Relaxed structures from a DFT study of these cases:
- an O vacancy with 2 N in place of 2 O beside it near the interface of amorphous HfO2 on amorphous InGaZn4O7
- an O vacancy near the interface of amorphous HfO2 on amorphous InGaZn4O7

They can include metastable forms and reference structures, such as a clean host or a free molecule. Learned potentials proposed many of the starting structures, and made any amorphous part.

A periodic cell (Ga11Hf40In11N2O154Zn44), relaxed in r2SCAN:
262
Lattice="11 0 0 0 11 0 0 0 26.5684" pbc="T T T"
O 4.357 8.608 0.176
O 10.929 7.103 0.55
O 2.943 6.458 0.668
O 9.698 9.482 0.834
In 1.444 2.497 0.857
O 6.752 8.929 0.904
Zn 0.139 10.766 1.047
Zn 7.333 7.073 1.119
O 6.167 5.521 1.307
Zn 5.895 1.759 1.434
O 1.857 9.948 1.412
O 1.28 4.459 1.499
Zn 2.848 8.34 1.516
O 5.152 10.951 1.519
In 7.964 10.47 1.586
O 10.837 1.546 2.004
Zn 4.422 5.973 1.986
Zn 3.306 0.027 2.161
Zn 10.146 7.899 2.186
O 7.794 1.414 2.266
O 2.607 1.823 2.465
O 5.346 3.227 2.521
Zn 5.524 9.085 2.51
O 8.869 4.099 2.655
Zn 6.89 4.325 2.7
Ga 9.279 2.339 2.767
O 8.406 7.229 2.77
O 4.223 7.754 2.9
Zn 1.468 5.144 3.259
O 3.457 5.363 3.599
O 0.096 6.478 3.643
O 7.022 9.92 3.562
Zn 0.968 1.797 3.711
In 3.725 3.164 3.746
O 10.246 9.141 3.876
O 3.944 10.552 4.007
In 9.009 5.687 4.115
Zn 5.749 0.152 4.408
O 1.704 3.472 4.436
O 9.937 1.847 4.494
Zn 8.189 8.698 4.504
O 7.059 4.843 4.614
Ga 3.579 6.981 4.65
O 2.179 8.34 4.551
Zn 10.12 10.909 4.686
Ga 0.397 7.931 4.751
O 5.034 1.999 5.005
O 1.214 0.241 5.062
Ga 2.72 10.004 5.201
Zn 6.369 3.305 5.476
O 8.263 7.172 5.665
O 10.002 4.911 5.84
O 5.034 7.326 5.754
Zn 0.994 4.64 5.906
O 8.818 10.335 6.017
Zn 9.517 3.017 6.113
O 2.342 6.055 6.112
Zn 6.517 6.084 6.129
O 5.945 10.74 6.4
Ga 1.115 1.306 6.612
O 0.081 7.945 6.559
Zn 4.631 1.258 6.748
O 7.73 2.341 6.694
O 5.315 4.425 6.846
Ga 7.63 0.432 6.918
O 0.423 2.963 6.915
Zn 5.295 8.881 6.888
O 3.266 9.441 6.913
O 2.792 1.049 7.295
Zn 3.679 5.289 7.336
In 9.443 6.527 7.325
Zn 10.123 9.564 7.305
Zn 1.91 7.673 7.52
O 10.985 0.303 7.672
O 7.579 5.527 7.937
In 6.509 3.624 8.431
O 5.092 1.982 8.48
Ga 2.659 10.505 8.492
O 10.846 5.635 8.612
O 3.42 6.872 8.578
O 7.647 0.175 8.716
Zn 0.612 3.843 8.723
O 6.17 8.264 8.669
O 9.315 8.392 8.67
O 2.583 4.145 8.863
O 1.446 9.142 8.861
Zn 3.289 2.38 9.25
Ga 0.187 0.975 9.403
Zn 4.368 8.355 9.503
Zn 5.814 0.61 9.626
O 4.158 10.316 9.673
O 1.996 0.87 9.768
O 10.524 2.611 9.78
In 6.912 6.391 9.757
In 7.688 9.335 9.857
O 5.397 4.936 10.051
In 10.833 8.926 10.182
O 7.14 2.807 10.251
In 3.358 5.601 10.262
Ga 10.483 5.799 10.406
O 10.056 10.96 10.375
Zn 8.35 1.341 10.472
O 8.67 5.993 10.793
O 0.677 7.195 10.97
O 6.909 10.927 11.114
O 3.941 2.208 11.168
O 3.764 7.546 11.25
O 6.647 7.81 11.348
Zn 5.656 3.338 11.38
O 9.099 8.919 11.444
In 3.307 0.168 11.61
Zn 10.634 2.717 11.802
N 10.947 4.596 11.789
Zn 2.094 8.266 11.988
O 1.563 10.092 12.075
O 2.83 4.993 12.167
Zn 9.539 10.621 12.291
Zn 2.615 3.023 12.383
Ga 5.155 7.996 12.414
O 9.119 1.536 12.5
Zn 9.23 5.068 12.58
Zn 1.058 5.803 12.724
Zn 8.219 7.693 12.65
O 4.639 9.745 12.727
Zn 6.394 10.652 12.949
O 1.029 1.96 13.011
O 5.288 3.901 13.206
O 3.601 0.973 13.669
O 1.584 7.412 13.684
O 6.434 1.453 13.755
O 8.167 3.985 13.819
Zn 3.861 5.306 13.823
O 5.473 6.798 13.799
Zn 0.936 10.938 13.801
N 9.257 6.587 13.852
Ga 8.138 2.144 13.972
Zn 6.563 5.084 14.004
O 7.254 9.145 13.99
O 10.118 9.889 13.988
Zn 10.628 7.913 14.209
O 2.953 3.433 14.418
Hf 4.771 2.346 14.603
Zn 3.928 10.376 14.697
Hf 1.09 2.804 14.951
O 10.656 4.096 15.077
O 1.964 9.9 15.18
O 4.376 8.65 15.407
Hf 8.59 10.004 15.438
Hf 9.171 5.363 15.538
O 3.104 5.967 15.533
O 8.532 1.171 15.594
Hf 2.387 7.875 15.586
Hf 6.287 7.873 15.611
O 0.639 1.063 15.692
O 7.072 5.918 15.72
O 5.075 3.934 16.041
O 0.43 7.624 16.101
O 4.845 1.019 16.161
O 8.484 8.046 16.168
O 8.081 3.797 16.435
O 6.707 9.829 16.481
O 10.114 9.882 16.669
O 1.819 3.356 16.837
Hf 3.343 4.63 17.017
Hf 1.088 10.508 17.024
O 5.325 6.908 17.246
Hf 8.802 2.182 17.455
Hf 6.506 4.848 17.452
O 9.656 5.931 17.479
O 2.509 8.788 17.499
Hf 5.834 0.198 17.618
Hf 10.064 7.933 17.562
O 2.11 0.807 18.087
O 10.397 0.946 18.18
O 2.843 6.135 18.31
O 10.183 3.431 18.355
O 7.709 0.69 18.453
Hf 0.981 2.358 18.514
O 4.812 4.303 18.496
Hf 4.024 7.823 18.489
O 7.536 3.325 18.726
O 4.785 9.901 18.709
O 0.163 9.484 18.756
O 7.433 6.009 18.905
O 8.605 8.791 18.858
O 5.221 1.583 19.235
O 2.278 3.79 19.314
Hf 9.111 4.921 19.359
O 0.444 7.053 19.422
Hf 9.455 10.599 19.519
O 5.544 7.583 19.892
Hf 4.152 3.275 20.108
Hf 1.767 5.654 20.117
Hf 7.593 7.758 20.252
O 2.892 7.61 20.447
Hf 1.069 8.761 20.401
Hf 4.377 10.954 20.432
O 0.757 1.979 20.519
Hf 7.169 2.095 20.491
O 2.434 10.306 20.466
O 9.043 1.296 20.634
O 10.864 4.694 20.688
O 8.987 6.492 20.866
O 8.498 3.797 20.993
O 5.834 3.519 21.132
O 10.897 10.392 21.073
O 6.266 0.371 21.214
O 3.422 1.605 21.189
O 3.553 5.042 21.182
O 8.412 9.591 21.233
Hf 10.192 2.747 21.557
Hf 4.699 7.458 21.735
Hf 1.647 0.652 21.841
O 4.658 9.534 21.894
O 10.914 8.023 22.093
O 6.711 8.068 22.165
O 1.378 6.002 22.265
Hf 10.163 5.901 22.439
O 7.474 2.294 22.72
O 5.732 5.941 22.668
Hf 9.841 9.854 22.832
Hf 6.542 10.099 22.76
O 10.871 1.213 22.892
O 1.776 3.333 22.985
Hf 6.623 4.124 22.962
O 1.718 9.71 22.971
O 10.308 3.943 23.212
Hf 3.012 4.76 23.153
O 8.27 5.535 23.392
O 3.488 7.258 23.35
Hf 1.458 7.718 23.521
O 8.27 10.884 23.577
O 4.653 3.544 23.654
O 2.341 1.016 23.784
O 8.789 8.296 23.802
Hf 7.079 7.1 24.112
O 5.691 0.522 24.174
Hf 0.573 2.472 24.482
O 10.894 6.692 24.474
O 5.951 8.844 24.505
Hf 7.705 1.515 24.684
O 10.828 9.605 24.679
Hf 4.069 1.913 24.828
Zn 9.193 4.131 24.944
O 2.413 5.693 24.874
O 9.536 2.072 25.031
O 7.268 3.65 24.96
Hf 1.859 10.434 25.019
O 5.566 6.109 25.261
O 2.146 8.418 25.304
Hf 3.887 7.169 25.494
O 2.438 2.889 25.625
Hf 9.82 8.094 25.654
O 3.662 0.048 25.758
O 0.01 4.062 25.768
O 8.168 6.978 25.905
O 0.797 0.871 26.024
Hf 5.524 10.157 26.086
O 7.26 0.325 26.295
O 5.249 2.54 26.29
Zn 5.939 4.399 26.256
Hf 1.09 5.631 26.452

A periodic cell (Ga11Hf40In11N2O154Zn44, charge +1, net moment 1 μB), relaxed in r2SCAN:
262
Lattice="11 0 0 0 11 0 0 0 26.5684" pbc="T T T"
O 4.359 8.593 0.188
O 10.939 7.099 0.539
O 2.953 6.447 0.655
O 9.7 9.476 0.825
In 1.43 2.496 0.859
O 6.741 8.935 0.929
Zn 0.14 10.763 1.045
Zn 7.33 7.081 1.115
O 6.167 5.526 1.296
O 1.855 9.94 1.413
Zn 5.886 1.77 1.451
O 1.274 4.461 1.493
Zn 2.843 8.33 1.508
O 5.148 10.96 1.527
In 7.97 10.472 1.581
O 10.828 1.542 2.006
Zn 4.422 5.973 1.986
Zn 3.295 0.026 2.163
O 7.792 1.421 2.247
Zn 10.15 7.899 2.177
O 2.598 1.824 2.468
O 5.346 3.241 2.536
Zn 5.52 9.091 2.535
O 8.868 4.11 2.656
Zn 6.89 4.341 2.696
Ga 9.272 2.348 2.76
O 8.407 7.239 2.768
O 4.217 7.757 2.904
Zn 1.46 5.156 3.245
O 3.446 5.372 3.6
O 0.092 6.494 3.643
O 7.021 9.94 3.57
Zn 0.958 1.804 3.713
In 3.712 3.173 3.742
O 10.236 9.157 3.877
O 3.939 10.557 4.01
In 9.009 5.698 4.114
Zn 5.742 0.169 4.412
O 1.691 3.482 4.432
O 9.925 1.865 4.493
Zn 8.186 8.7 4.482
O 7.06 4.86 4.614
Ga 3.571 6.993 4.644
O 2.169 8.352 4.559
Zn 10.107 10.927 4.68
Ga 0.386 7.948 4.753
O 5.023 2.013 5.009
O 1.206 0.259 5.081
Ga 2.707 10.019 5.199
Zn 6.355 3.325 5.465
O 8.255 7.19 5.664
O 5.018 7.337 5.761
Zn 0.991 4.655 5.888
O 10 4.937 5.852
O 8.823 10.372 6.033
Zn 9.51 3.039 6.103
O 2.335 6.067 6.12
Zn 6.513 6.103 6.121
O 5.936 10.761 6.407
Ga 1.11 1.329 6.627
O 0.074 7.968 6.567
O 7.723 2.368 6.705
Zn 4.625 1.284 6.754
Ga 7.621 0.457 6.922
O 0.41 2.986 6.922
O 5.323 4.44 6.852
Zn 5.282 8.903 6.874
O 3.248 9.461 6.918
O 2.79 1.082 7.317
Zn 3.688 5.306 7.329
In 9.433 6.555 7.324
Zn 10.123 9.599 7.305
Zn 1.916 7.695 7.504
O -0.001 0.333 7.717
O 7.575 5.553 7.947
In 6.538 3.628 8.419
O 5.105 2.002 8.491
Ga 2.643 10.522 8.493
O 3.409 6.879 8.584
O 7.623 0.197 8.722
Zn 0.629 3.915 8.692
O 10.78 5.661 8.678
O 6.147 8.285 8.66
O 9.302 8.424 8.671
O 2.591 4.16 8.856
O 1.455 9.142 8.884
Zn 3.289 2.391 9.246
Ga 0.201 1.038 9.438
Zn 4.34 8.359 9.501
Zn 5.777 0.587 9.604
In 6.841 6.422 9.73
O 4.148 10.313 9.676
O 2.008 0.871 9.789
In 7.666 9.354 9.843
O 10.656 2.706 9.862
O 5.372 4.942 10.057
In 10.818 8.974 10.164
O 7.2 2.877 10.264
In 3.343 5.602 10.264
O 10.037 0.029 10.381
Zn 8.297 1.331 10.505
Ga 10.392 5.862 10.455
O 8.57 6.044 10.839
O 0.61 7.231 11.005
O 6.873 10.942 11.115
O 3.957 2.2 11.16
O 3.734 7.541 11.262
O 6.604 7.854 11.333
Zn 5.665 3.335 11.353
O 9.087 8.969 11.429
In 3.307 0.162 11.598
Zn 10.609 2.781 11.848
N 10.752 4.701 11.917
Zn 2.066 8.294 11.971
O 1.543 10.124 12.089
O 2.73 4.971 12.152
Zn 9.579 10.655 12.294
Zn 2.659 2.992 12.405
Ga 5.127 7.988 12.425
O 9.117 1.559 12.52
Zn 8.961 5.017 12.544
Zn 8.195 7.726 12.593
Zn 1.002 5.836 12.755
O 4.622 9.741 12.76
O 1.018 2.048 13.018
Zn 6.397 10.623 12.95
O 5.216 3.869 13.17
O 3.552 0.979 13.658
O 1.6 7.441 13.676
O 6.423 1.433 13.751
Zn 3.82 5.316 13.761
N 9.302 6.614 13.783
O 5.466 6.781 13.8
Zn 0.967 10.978 13.821
O 8.091 3.966 13.871
Ga 8.127 2.116 13.998
O 7.272 9.109 13.986
O 10.135 9.898 13.981
Zn 6.425 4.953 14.172
Zn 10.675 7.96 14.204
O 2.954 3.443 14.485
Hf 4.759 2.308 14.595
Zn 3.927 10.377 14.709
Hf 1.07 2.857 14.968
O 10.656 4.187 15.082
O 1.968 9.897 15.197
O 4.391 8.645 15.437
Hf 8.635 9.939 15.449
O 3.135 5.979 15.489
O 8.528 1.14 15.607
Hf 9.185 5.428 15.626
Hf 6.27 7.846 15.6
Hf 2.391 7.873 15.593
O 0.652 1.08 15.661
O 7.092 5.908 15.728
O 5.142 3.916 15.989
O 8.633 7.911 16.031
O 4.871 0.938 16.122
O 0.443 7.506 16.067
O 8.16 3.831 16.482
O 6.778 9.734 16.509
O 10.171 9.816 16.659
O 1.797 3.398 16.859
Hf 3.365 4.628 16.952
Hf 1.107 10.543 17.037
O 5.327 6.856 17.238
Hf 8.821 2.158 17.471
Hf 6.519 4.825 17.485
O 2.49 8.768 17.502
Hf 5.869 0.151 17.603
O 9.694 5.912 17.55
Hf 10.196 7.89 17.617
O 2.15 0.839 18.075
O 10.436 0.928 18.138
O 2.852 6.101 18.274
O 7.74 0.636 18.436
O 10.181 3.4 18.404
O 4.803 4.248 18.449
Hf 0.993 2.366 18.534
Hf 4.029 7.798 18.48
O 7.526 3.278 18.729
O 4.792 9.874 18.674
O 8.64 8.732 18.782
O 0.198 9.497 18.769
O 7.431 5.976 18.911
O 5.244 1.544 19.208
O 2.276 3.775 19.36
Hf 9.104 4.894 19.394
O 0.469 7.068 19.383
Hf 9.471 10.561 19.51
O 5.566 7.59 19.871
Hf 4.16 3.253 20.099
Hf 1.779 5.641 20.112
Hf 7.621 7.766 20.239
O 2.916 7.592 20.418
Hf 1.101 8.762 20.415
O 2.444 10.303 20.441
Hf 4.383 10.935 20.401
O 0.769 1.961 20.522
Hf 7.173 2.056 20.503
O 9.06 1.277 20.609
O 10.868 4.699 20.688
O 8.984 6.478 20.88
O 8.494 3.771 21.012
O 5.837 3.49 21.126
O 8.501 9.534 21.142
O 10.928 10.389 21.082
O 6.275 0.323 21.198
O 3.443 1.586 21.172
O 3.582 5.044 21.165
Hf 10.206 2.728 21.554
Hf 4.722 7.437 21.715
Hf 1.661 0.638 21.846
O 4.626 9.52 21.882
O 10.944 8.007 22.083
O 1.399 5.992 22.249
O 6.718 8.104 22.16
Hf 10.172 5.897 22.456
O 5.786 5.934 22.63
O 7.464 2.256 22.713
Hf 9.835 9.822 22.81
Hf 6.439 10.115 22.816
O 10.884 1.213 22.885
O 1.797 3.326 22.979
Hf 6.632 4.101 22.963
O 1.751 9.694 22.958
Hf 3.028 4.757 23.14
O 10.326 3.931 23.204
O 3.515 7.237 23.332
O 8.286 5.504 23.422
Hf 1.486 7.705 23.516
O 8.24 10.836 23.535
O 4.664 3.541 23.656
O 2.345 1.01 23.788
O 8.826 8.244 23.766
Hf 7.093 7.095 24.088
O 5.665 0.515 24.183
Hf 0.584 2.47 24.475
O 10.917 6.679 24.47
O 5.926 8.824 24.524
Hf 7.729 1.486 24.673
O 10.834 9.598 24.657
Hf 4.059 1.924 24.849
Zn 9.193 4.116 24.935
O 2.426 5.693 24.858
O 9.548 2.049 25.014
O 7.269 3.607 24.955
Hf 1.862 10.428 25.018
O 5.582 6.087 25.232
O 2.168 8.413 25.294
Hf 3.911 7.162 25.486
O 2.431 2.897 25.629
Hf 9.835 8.087 25.645
O 3.656 0.05 25.773
O 0.006 4.055 25.763
O 8.162 7.011 25.898
O 0.801 0.867 26.024
Hf 5.511 10.151 26.118
Zn 5.947 4.392 26.249
O 7.268 0.3 26.275
O 5.235 2.545 26.31
Hf 1.099 5.625 26.437

A periodic cell (Ga11Hf40In11N2O154Zn44, charge +2), relaxed in r2SCAN:
262
Lattice="11 0 0 0 11 0 0 0 26.5684" pbc="T T T"
O 4.388 8.635 0.161
O 10.996 7.173 0.55
O 2.955 6.521 0.65
O 9.721 9.511 0.841
In 1.393 2.579 0.865
O 6.777 8.941 0.934
Zn 7.367 7.083 1.105
O 1.915 10.037 1.113
Zn 0.061 10.854 1.135
O 6.178 5.541 1.293
Zn 5.91 1.808 1.404
O 1.278 4.535 1.484
Zn 2.891 8.383 1.479
In 7.965 10.497 1.601
O 5.221 10.974 1.55
Zn 4.423 6.004 1.962
Zn 3.36 0.108 2.102
O 10.822 1.59 2.083
Zn 10.136 7.881 2.183
O 7.793 1.44 2.268
O 2.585 1.851 2.454
O 5.357 3.242 2.539
Zn 5.546 9.101 2.53
O 8.862 4.129 2.733
Zn 6.88 4.376 2.718
Ga 9.249 2.366 2.836
O 8.405 7.242 2.811
O 4.211 7.795 2.899
Zn 1.464 5.182 3.251
O 3.455 5.394 3.589
O 7.022 9.941 3.613
Zn 0.967 1.826 3.742
In 3.72 3.188 3.736
O 0.069 6.478 3.694
O 10.237 9.163 3.925
O 3.909 10.58 3.98
In 9.003 5.704 4.192
Zn 5.719 0.172 4.427
O 1.698 3.502 4.445
Zn 8.172 8.665 4.499
O 9.896 1.868 4.561
Ga 3.569 7.009 4.634
O 2.145 8.356 4.552
O 7.038 4.88 4.652
Zn 10.089 10.931 4.735
Ga 0.366 7.93 4.8
O 5.015 2.025 5.039
O 1.22 0.291 5.092
Ga 2.692 10.025 5.179
Zn 6.345 3.341 5.504
O 8.258 7.186 5.744
O 4.999 7.365 5.776
Zn 0.987 4.642 5.912
O 9.995 4.944 5.962
O 2.328 6.063 6.121
Zn 6.497 6.127 6.147
O 8.82 10.391 6.108
Zn 9.499 3.036 6.163
O 5.914 10.782 6.451
O 0.07 7.918 6.622
Ga 1.144 1.334 6.652
Zn 4.642 1.333 6.806
O 7.703 2.393 6.781
O 5.315 4.443 6.892
Zn 5.256 8.923 6.899
O 3.18 9.478 6.921
Ga 7.604 0.476 6.965
O 0.399 2.964 6.959
Zn 3.667 5.289 7.333
Zn 10.101 9.546 7.337
O 2.817 1.126 7.396
In 9.432 6.511 7.456
Zn 1.933 7.689 7.495
O 0.12 0.213 7.721
O 7.541 5.553 8.044
In 6.523 3.66 8.49
Ga 2.555 10.496 8.509
O 5.16 2.016 8.585
O 3.394 6.839 8.589
Zn 0.538 3.896 8.747
O 6.112 8.317 8.699
O 9.304 8.386 8.723
O 7.606 0.224 8.774
O 2.512 4.131 8.867
O 10.606 5.567 8.989
O 1.486 9.029 8.985
Zn 3.238 2.364 9.234
Ga 0.133 0.94 9.435
Zn 4.269 8.34 9.507
Zn 5.699 0.447 9.579
O 4.082 10.291 9.676
O 1.939 0.836 9.817
O 10.513 2.599 9.805
In 6.749 6.451 9.776
In 7.691 9.332 9.889
O 5.306 4.92 10.072
In 3.243 5.57 10.277
In 10.841 8.852 10.255
O 9.99 10.899 10.368
Zn 8.186 1.305 10.519
O 7.299 3.072 10.507
Ga 10.309 5.768 10.816
O 8.431 6.006 11.021
O 6.821 10.902 11.123
O 3.877 2.191 11.152
O 0.527 7.102 11.252
O 3.685 7.49 11.253
Zn 5.5 3.324 11.378
O 6.573 7.849 11.378
O 9.072 8.84 11.481
In 3.22 0.136 11.598
Zn 10.631 2.545 11.767
Zn 8.365 4.181 11.826
Zn 2.058 8.223 12.047
O 1.477 10.038 12.043
O 2.581 4.943 12.149
N 10.351 4.394 12.205
Zn 9.496 10.581 12.27
Zn 2.558 2.953 12.412
Ga 5.066 7.955 12.415
O 8.985 1.482 12.495
Zn 8.224 7.492 12.587
O 4.556 9.701 12.746
O 0.981 1.893 12.946
Zn 6.297 10.61 12.956
Zn 1.046 5.785 13.141
O 5.154 3.9 13.197
O 3.522 0.939 13.629
O 6.301 1.459 13.655
N 10.759 4.492 13.694
O 7.989 3.987 13.779
Zn 3.714 5.22 13.794
O 5.364 6.792 13.817
O 1.581 7.527 13.775
Zn 0.934 10.941 13.77
Ga 7.992 2.118 13.947
O 10.084 9.919 13.965
O 9.205 6.845 14.133
O 7.241 9.133 14.073
Zn 6.31 4.972 14.329
Zn 10.69 8.053 14.342
O 2.824 3.35 14.419
Hf 4.656 2.319 14.598
Zn 3.799 10.387 14.698
Hf 0.823 2.883 14.878
O 1.889 9.839 15.208
Hf 9.169 5.082 15.298
Hf 8.567 10.142 15.361
O 0.585 1.001 15.479
O 8.397 1.133 15.52
O 3.041 5.94 15.487
Hf 6.105 7.9 15.544
O 4.31 8.705 15.45
O 7.18 6.101 15.722
Hf 2.375 7.852 15.695
O 10.132 3.333 15.933
O 5.021 4.032 15.918
O 4.957 0.946 16.093
O 0.455 7.445 16.151
O 7.756 3.782 16.323
O 9.904 9.458 16.578
O 6.885 9.597 16.56
O 1.68 3.452 16.754
Hf 3.283 4.625 17.004
Hf 0.995 10.584 16.977
O 5.268 6.892 17.216
Hf 8.877 2.368 17.328
O 9.563 5.875 17.372
Hf 6.489 4.951 17.46
Hf 5.955 0.157 17.577
O 2.49 8.791 17.556
Hf 10.338 7.707 17.779
O 2.136 0.864 17.871
O 10.453 0.908 17.947
O 7.797 0.698 18.345
O 2.825 6.154 18.266
Hf 0.995 2.374 18.447
O 4.817 4.262 18.418
Hf 4.027 7.846 18.521
O 10.169 3.365 18.606
O 4.868 9.882 18.639
O 7.605 3.4 18.712
O 0.199 9.536 18.709
O 8.706 8.644 18.762
O 7.411 6.032 18.922
O 5.278 1.55 19.153
O 2.328 3.802 19.21
Hf 9.05 4.904 19.415
O 0.494 7.088 19.389
Hf 9.469 10.571 19.419
O 5.58 7.618 19.888
Hf 4.193 3.25 20.07
Hf 1.823 5.637 20.112
Hf 7.639 7.777 20.232
O 2.488 10.405 20.243
O 2.953 7.596 20.423
Hf 1.175 8.859 20.418
Hf 4.435 10.955 20.358
O 9.106 1.308 20.545
O 0.875 1.962 20.455
Hf 7.224 2.079 20.452
O 10.918 4.745 20.674
O 8.986 6.47 20.872
O 10.92 10.434 20.995
O 6.345 0.332 21.13
O 5.877 3.522 21.059
O 8.51 3.802 21.07
O 3.567 4.984 21.14
O 8.515 9.572 21.086
O 3.516 1.588 21.2
Hf 10.29 2.736 21.461
Hf 4.765 7.503 21.742
Hf 1.724 0.614 21.839
O 4.657 9.573 21.869
O 10.881 7.982 22.046
O 6.763 8.15 22.169
O 1.438 6.01 22.267
Hf 10.232 5.903 22.419
O 1.794 9.541 22.468
O 5.839 5.969 22.61
O 7.425 2.236 22.681
Hf 9.873 9.846 22.744
O 10.936 1.231 22.807
Hf 6.497 10.164 22.777
Hf 6.718 4.133 22.891
O 1.931 3.236 23.025
Hf 3.076 4.762 23.143
O 10.421 3.911 23.153
O 3.533 7.215 23.323
O 8.364 5.544 23.414
Hf 1.5 7.811 23.441
O 8.294 10.868 23.508
O 4.736 3.583 23.635
O 8.861 8.323 23.796
O 2.294 0.795 23.879
Hf 7.156 7.129 24.09
O 5.694 0.514 24.168
Hf 0.607 2.424 24.452
O 10.988 6.71 24.496
O 5.969 8.846 24.508
O 0.031 9.578 24.537
Hf 7.739 1.52 24.64
Hf 4.082 1.958 24.801
O 7.331 3.646 24.9
Zn 9.264 4.132 24.874
O 2.538 5.63 24.911
O 9.573 2.058 24.951
O 5.651 6.142 25.237
O 2.266 8.468 25.205
Hf 1.945 10.461 25.438
Hf 3.951 7.174 25.459
O 2.457 2.823 25.635
Hf 9.903 8.136 25.615
O 0.065 4.051 25.745
O 3.77 0.16 25.878
O 8.241 7.048 25.906
O 0.724 0.937 26.124
Hf 5.586 10.166 26.091
O 5.293 2.576 26.248
Zn 5.999 4.424 26.196
O 7.315 0.328 26.269
Hf 1.118 5.673 26.393
